Relaxed crystal structures

ZnSnS (P-3m1), relaxed in r2SCAN+rVV10:
{"group": "P-3m1", "cell": {"a": 3.753, "c": 12.448}, "sites": [["Zn", "2d", "1/3", "2/3", 0.079], ["Sn", "2d", "1/3", "2/3", 0.4058], ["S", "2d", "1/3", "2/3", 0.8707]]}

ZnSnS (I41md), relaxed in r2SCAN+rVV10:
{"group": "I4_1md", "cell": {"a": 4.295, "c": 16.355}, "sites": [["Zn", "4a", 0, 0, 0], ["S", "4a", 0, 0, 0.323], ["Sn", "4a", 0, 0, 0.6637]]}

Sn (Im-3m), no spin, relaxed in r2SCAN+rVV10:
{"group": "Im-3m", "cell": {"a": 3.75}, "sites": [["Sn", "2a", 0, 0, 0]]}

ZnSnS (P21), relaxed in r2SCAN+rVV10:
{"group": "P2_1", "cell": {"a": 6.637, "b": 6.166, "c": 46.43, "beta": 89.1}, "sites": [["Zn", "2a", 0.1666, 0.0198, 0.0002], ["S", "2a", 0.165, 0.3965, 0], ["Zn", "2a", 0.662, 0.0198, 0.0408], ["S", "2a", 0.6604, 0.3964, 0.0406], ["Zn", "2a", 0.3288, 0.5199, 0.0407], ["S", "2a", 0.3302, 0.8965, 0.0409], ["Zn", "2a", 0.1573, 0.0197, 0.0817], ["S", "2a", 0.156, 0.3964, 0.0815], ["Zn", "2a", 0.8245, 0.5198, 0.0813], ["S", "2a", 0.8255, 0.8964, 0.0815], ["Zn", "2a", 0.6519, 0.0196, 0.1222], ["S", "2a", 0.6515, 0.3962, 0.122], ["Zn", "2a", 0.3202, 0.5201, 0.1222], ["S", "2a", 0.32, 0.8966, 0.1226], ["Zn", "2a", 0.1462, 0.0192, 0.1635], ["S", "2a", 0.148, 0.3959, 0.1629], ["Zn", "2a", 0.8172, 0.5202, 0.1625], ["S", "2a", 0.8146, 0.8964, 0.1631], ["Zn", "2a", 0.6394, 0.0181, 0.2038], ["S", "2a", 0.6447, 0.3962, 0.2032], ["Zn", "2a", 0.3112, 0.5181, 0.2038], ["S", "2a", 0.3073, 0.8957, 0.2045], ["Zn", "2a", 0.1382, 0, 0.2473], ["S", "2a", 0.1528, 0.3901, 0.2453], ["Zn", "2a", 0.8069, 0.5067, 0.2446], ["S", "2a", 0.7947, 0.894, 0.2452], ["Sn", "2a", 0.2075, 0.6925, 0.2874], ["Sn", "2a", 0.6888, 0.196, 0.2842], ["Sn", "2a", 0.5354, 0.8532, 0.32], ["Sn", "2a", 0.0133, 0.3528, 0.3199], ["Sn", "2a", 0.2714, 0.1076, 0.3552], ["Sn", "2a", 0.7769, 0.61, 0.3577], ["Sn", "2a", 0.0136, 0.8749, 0.3927], ["Sn", "2a", 0.5033, 0.3704, 0.3918], ["Sn", "2a", 0.2548, 0.6198, 0.4286], ["Sn", "2a", 0.7525, 0.1225, 0.4278], ["Sn", "2a", 0.507, 0.8659, 0.4641], ["Sn", "2a", -0.0001, 0.3682, 0.4641], ["Sn", "2a", 0.2495, 0.1175, 0.4994]]}

ZnSnS (P21), relaxed in r2SCAN+rVV10:
{"group": "P2_1", "cell": {"a": 6.548, "b": 6.303, "c": 46.89, "beta": 88.88}, "sites": [["Zn", "2a", 0.1666, 0.0044, 0], ["S", "2a", 0.1666, 0.3756, -0.0001], ["Zn", "2a", 0.6611, 0.0041, 0.0404], ["S", "2a", 0.6607, 0.3754, 0.0402], ["Zn", "2a", 0.3274, 0.5043, 0.0402], ["S", "2a", 0.3278, 0.8755, 0.0403], ["Zn", "2a", 0.1553, 0.0045, 0.0805], ["S", "2a", 0.1551, 0.3757, 0.0806], ["Zn", "2a", 0.8221, 0.5044, 0.0804], ["S", "2a", 0.8219, 0.8756, 0.0808], ["Zn", "2a", 0.6498, 0.0029, 0.1213], ["S", "2a", 0.6482, 0.3746, 0.1205], ["Zn", "2a", 0.3149, 0.5048, 0.121], ["S", "2a", 0.3163, 0.8758, 0.1208], ["Zn", "2a", 0.1445, 0.0063, 0.161], ["S", "2a", 0.1445, 0.3775, 0.1614], ["Zn", "2a", 0.8104, 0.503, 0.1603], ["S", "2a", 0.8109, 0.8751, 0.1618], ["Zn", "2a", 0.6379, 0, 0.2028], ["S", "2a", 0.6346, 0.3726, 0.2009], ["Zn", "2a", 0.3006, 0.5068, 0.2028], ["S", "2a", 0.3056, 0.8787, 0.2011], ["Zn", "2a", 0.143, 0.0263, 0.2411], ["S", "2a", 0.1444, 0.3941, 0.2442], ["Zn", "2a", 0.8522, 0.5308, 0.2308], ["S", "2a", 0.8088, 0.8756, 0.2431], ["Sn", "2a", 0.3407, -0.0089, 0.2885], ["Sn", "2a", 0.684, 0.7225, 0.2964], ["Sn", "2a", 0.5202, 0.3289, 0.3186], ["Sn", "2a", 0.0327, 0.8546, 0.3269], ["Sn", "2a", 0.265, 0.5639, 0.3578], ["Sn", "2a", 0.7696, 0.1179, 0.3591], ["Sn", "2a", 0.0178, 0.3387, 0.3968], ["Sn", "2a", 0.5128, 0.8373, 0.391], ["Sn", "2a", 0.2668, 0.0767, 0.4294], ["Sn", "2a", 0.7546, 0.5994, 0.429], ["Sn", "2a", 0.5065, 0.3387, 0.4644], ["Sn", "2a", 0.0029, 0.8395, 0.4648], ["Sn", "2a", 0.2489, 0.5893, 0.4997]]}

ZnSnS (P3), relaxed in r2SCAN+rVV10:
{"group": "P3", "cell": {"a": 7.711, "c": 33.953}, "sites": [["S", "1a", 0, 0, 0], ["S", "3d", 0.5188, 0.0004, 0.0022], ["Zn", "1b", "1/3", "2/3", 0.0243], ["Zn", "3d", 0.827, 0.6782, 0.0253], ["S", "1b", "1/3", "2/3", 0.0928], ["S", "3d", 0.827, 0.6662, 0.0934], ["Zn", "1c", "2/3", "1/3", 0.1153], ["Zn", "3d", 0.1718, 0.3336, 0.1153], ["S", "1c", "2/3", "1/3", 0.1837], ["S", "3d", 0.1678, 0.3335, 0.1837], ["Zn", "1a", 0, 0, 0.2058], ["Zn", "3d", 0.4995, 0.0002, 0.2058], ["S", "1a", 0, 0, 0.2741], ["S", "3d", 0.502, 0.0005, 0.2741], ["Zn", "1b", "1/3", "2/3", 0.2956], ["Zn", "3d", 0.8311, 0.6668, 0.2964], ["S", "1b", "1/3", "2/3", 0.364], ["S", "3d", 0.8254, 0.6667, 0.3647], ["Zn", "1c", "2/3", "1/3", 0.3874], ["Zn", "3d", 0.1779, 0.3363, 0.3866], ["S", "1c", "2/3", "1/3", 0.4556], ["S", "3d", 0.198, 0.3393, 0.4551], ["Zn", "1a", 0, 0, 0.4631], ["Zn", "3d", 0.4654, 0.0104, 0.4819], ["Sn", "3d", 0.3464, 0.005, 0.5558], ["Sn", "3d", 0.6711, -0.0039, 0.5888], ["Sn", "3d", 0.6697, -0.0015, 0.6718], ["Sn", "1a", 0, 0, 0.7038], ["Sn", "1b", "1/3", "2/3", 0.7027], ["Sn", "1c", "2/3", "1/3", 0.7015], ["Sn", "1a", 0, 0, 0.7859], ["Sn", "1b", "1/3", "2/3", 0.7864], ["Sn", "1c", "2/3", "1/3", 0.7854], ["Sn", "3d", 0.3316, 0.0009, 0.8166], ["Sn", "3d", 0.3321, 0.004, 0.8999], ["Sn", "3d", 0.6563, -0.004, 0.9308]]}

ZnSnS (Pmm2), relaxed in r2SCAN+rVV10:
{"group": "Pmm2", "cell": {"a": 3.81, "b": 3.813, "c": 116.739}, "sites": [["Zn", "1a", 0, 0, 0], ["S", "1c", 0.5, 0, 0.0127], ["Zn", "1d", 0.5, 0.5, 0.0242], ["S", "1b", 0, 0.5, 0.0357], ["Zn", "1a", 0, 0, 0.0471], ["S", "1c", 0.5, 0, 0.0586], ["Zn", "1d", 0.5, 0.5, 0.07], ["S", "1b", 0, 0.5, 0.0814], ["Zn", "1a", 0, 0, 0.0929], ["S", "1c", 0.5, 0, 0.1043], ["Zn", "1d", 0.5, 0.5, 0.1158], ["S", "1b", 0, 0.5, 0.1272], ["Zn", "1a", 0, 0, 0.1386], ["S", "1c", 0.5, 0, 0.1501], ["Zn", "1d", 0.5, 0.5, 0.1615], ["S", "1b", 0, 0.5, 0.173], ["Zn", "1a", 0, 0, 0.1844], ["S", "1c", 0.5, 0, 0.1958], ["Zn", "1d", 0.5, 0.5, 0.2073], ["S", "1b", 0, 0.5, 0.2187], ["Zn", "1a", 0, 0, 0.2302], ["S", "1c", 0.5, 0, 0.2416], ["Zn", "1d", 0.5, 0.5, 0.253], ["S", "1b", 0, 0.5, 0.2645], ["Zn", "1a", 0, 0, 0.2759], ["S", "1c", 0.5, 0, 0.2874], ["Zn", "1d", 0.5, 0.5, 0.2988], ["S", "1b", 0, 0.5, 0.3102], ["Zn", "1a", 0, 0, 0.3217], ["S", "1c", 0.5, 0, 0.3331], ["Zn", "1d", 0.5, 0.5, 0.3445], ["S", "1b", 0, 0.5, 0.356], ["Zn", "1a", 0, 0, 0.3674], ["S", "1c", 0.5, 0, 0.3789], ["Zn", "1d", 0.5, 0.5, 0.3903], ["S", "1b", 0, 0.5, 0.4017], ["Zn", "1a", 0, 0, 0.4132], ["S", "1c", 0.5, 0, 0.4246], ["Zn", "1d", 0.5, 0.5, 0.4361], ["S", "1b", 0, 0.5, 0.4475], ["Zn", "1a", 0, 0, 0.4589], ["S", "1c", 0.5, 0, 0.4704], ["Zn", "1d", 0.5, 0.5, 0.4818], ["S", "1b", 0, 0.5, 0.4932], ["Zn", "1a", 0, 0, 0.5047], ["S", "1c", 0.5, 0, 0.5161], ["Zn", "1d", 0.5, 0.5, 0.5276], ["S", "1b", 0, 0.5, 0.539], ["Zn", "1a", 0, 0, 0.5504], ["S", "1c", 0.5, 0, 0.5619], ["Zn", "1d", 0.5, 0.5, 0.5733], ["S", "1b", 0, 0.5, 0.5848], ["Sn", "1a", 0, 0, 0.6012], ["Sn", "1d", 0.5, 0.5, 0.6178], ["Sn", "1a", 0, 0, 0.6326], ["Sn", "1d", 0.5, 0.5, 0.6477], ["Sn", "1a", 0, 0, 0.6644], ["Sn", "1d", 0.5, 0.5, 0.6798], ["Sn", "1a", 0, 0, 0.695], ["Sn", "1d", 0.5, 0.5, 0.7105], ["Sn", "1a", 0, 0, 0.7263], ["Sn", "1d", 0.5, 0.5, 0.7416], ["Sn", "1a", 0, 0, 0.757], ["Sn", "1d", 0.5, 0.5, 0.7725], ["Sn", "1a", 0, 0, 0.788], ["Sn", "1d", 0.5, 0.5, 0.8034], ["Sn", "1a", 0, 0, 0.8189], ["Sn", "1d", 0.5, 0.5, 0.8342], ["Sn", "1a", 0, 0, 0.8498], ["Sn", "1d", 0.5, 0.5, 0.8652], ["Sn", "1a", 0, 0, 0.8805], ["Sn", "1d", 0.5, 0.5, 0.8961], ["Sn", "1a", 0, 0, 0.9118], ["Sn", "1d", 0.5, 0.5, 0.9269], ["Sn", "1a", 0, 0, 0.9419], ["Sn", "1d", 0.5, 0.5, 0.9577], ["Sn", "1a", 0, 0, 0.9737], ["Sn", "1d", 0.5, 0.5, 0.9872]]}

ZnSnS (P21), relaxed in r2SCAN+rVV10:
{"group": "P2_1", "cell": {"a": 6.563, "b": 6.3, "c": 44.975, "beta": 96.09}, "sites": [["Zn", "2a", 0.1668, -0.0076, 0.0003], ["S", "2a", 0.1662, 0.3639, 0], ["Zn", "2a", 0.6968, -0.0074, 0.0421], ["S", "2a", 0.6965, 0.364, 0.0419], ["Zn", "2a", 0.364, 0.4927, 0.0421], ["S", "2a", 0.3642, 0.8642, 0.0426], ["Zn", "2a", 0.2278, -0.0077, 0.085], ["S", "2a", 0.2271, 0.3639, 0.0842], ["Zn", "2a", 0.8943, 0.4924, 0.0842], ["S", "2a", 0.8944, 0.8638, 0.0843], ["Zn", "2a", 0.7563, -0.0075, 0.1263], ["S", "2a", 0.7576, 0.3637, 0.1263], ["Zn", "2a", 0.4252, 0.4933, 0.1263], ["S", "2a", 0.4241, 0.8648, 0.1275], ["Zn", "2a", 0.2876, -0.0068, 0.1702], ["S", "2a", 0.2894, 0.3647, 0.1684], ["Zn", "2a", 0.957, 0.4911, 0.1685], ["S", "2a", 0.9538, 0.8622, 0.1683], ["Zn", "2a", 0.8111, -0.0131, 0.21], ["S", "2a", 0.8178, 0.3574, 0.2102], ["Zn", "2a", 0.4902, 0.5, 0.2097], ["S", "2a", 0.4797, 0.8685, 0.2135], ["Zn", "2a", 0.3559, -0.0092, 0.259], ["S", "2a", 0.3575, 0.3659, 0.2511], ["Zn", "2a", 1.0147, 0.4722, 0.2528], ["S", "2a", 1.0142, 0.8446, 0.2507], ["Sn", "2a", 0.4888, 0.5484, 0.302], ["Sn", "2a", 0.3264, 1.0384, 0.3188], ["Sn", "2a", 0.7961, 0.8888, 0.2954], ["Sn", "2a", 0.9645, 0.3352, 0.3084], ["Sn", "2a", 0.1209, 0.7054, 0.3472], ["Sn", "2a", 0.674, 0.2303, 0.3525], ["Sn", "2a", 0.4245, 0.4874, 0.3872], ["Sn", "2a", 0.9286, 0.9509, 0.39], ["Sn", "2a", 0.2026, 0.226, 0.4238], ["Sn", "2a", 0.6857, 0.7315, 0.4276], ["Sn", "2a", 0.4698, 0.9897, 0.4644], ["Sn", "2a", 0.9732, 0.4697, 0.4614], ["Sn", "2a", 0.2403, 0.7283, 0.4991]]}

ZnSnS (Pmm2), no spin, relaxed in r2SCAN+rVV10:
{"group": "Pmm2", "cell": {"a": 3.796, "b": 3.829, "c": 36.045}, "sites": [["Zn", "1a", 0, 0, 0], ["S", "1c", 0.5, 0, 0.0413], ["Zn", "1d", 0.5, 0.5, 0.0785], ["S", "1b", 0, 0.5, 0.1157], ["Zn", "1a", 0, 0, 0.1525], ["S", "1c", 0.5, 0, 0.1897], ["Zn", "1d", 0.5, 0.5, 0.2266], ["S", "1b", 0, 0.5, 0.2638], ["Zn", "1a", 0, 0, 0.3007], ["S", "1c", 0.5, 0, 0.3379], ["Zn", "1d", 0.5, 0.5, 0.3748], ["S", "1b", 0, 0.5, 0.4119], ["Zn", "1a", 0, 0, 0.4488], ["S", "1c", 0.5, 0, 0.486], ["Zn", "1d", 0.5, 0.5, 0.523], ["S", "1b", 0, 0.5, 0.5601], ["Sn", "1a", 0, 0, 0.6134], ["Sn", "1d", 0.5, 0.5, 0.6661], ["Sn", "1a", 0, 0, 0.7141], ["Sn", "1d", 0.5, 0.5, 0.7631], ["Sn", "1a", 0, 0, 0.8142], ["Sn", "1d", 0.5, 0.5, 0.8645], ["Sn", "1a", 0, 0, 0.915], ["Sn", "1d", 0.5, 0.5, 0.959]]}

ZnSnS (C2/m), relaxed in r2SCAN+rVV10:
{"group": "C2/m", "cell": {"a": 93.46, "b": 3.765, "c": 6.156, "beta": 90.11}, "sites": [["Zn", "4i", 0.013, 0, 0.3381], ["Zn", "4i", 0.0593, 0, 0.8397], ["Zn", "4i", 0.0831, 0, 0.341], ["Zn", "4i", 0.13, 0, 0.8431], ["Zn", "4i", 0.3815, 0, 0.6582], ["Zn", "4i", 0.4053, 0, 0.1584], ["Zn", "4i", 0.4522, 0, 0.6594], ["Zn", "4i", 0.4763, 0, 0.1629], ["Sn", "4i", 0.1591, 0, 0.2554], ["Sn", "4i", 0.1582, 0, 0.7455], ["Sn", "4i", 0.2117, 0, 0.2487], ["Sn", "4i", 0.2101, 0, 0.7493], ["Sn", "4i", 0.2637, 0, 0.2502], ["Sn", "4i", 0.2623, 0, 0.7507], ["Sn", "4i", 0.3136, 0, 0.7504], ["Sn", "4i", 0.317, 0, 0.2502], ["S", "4i", 0.0119, 0, 0.7183], ["S", "4i", 0.0596, 0, 0.2161], ["S", "4i", 0.0828, 0, 0.7171], ["S", "4i", 0.1303, 0, 0.2199], ["S", "4i", 0.3818, 0, 0.2824], ["S", "4i", 0.405, 0, 0.7824], ["S", "4i", 0.4527, 0, 0.2838], ["S", "4i", 0.4756, 0, 0.7871]]}
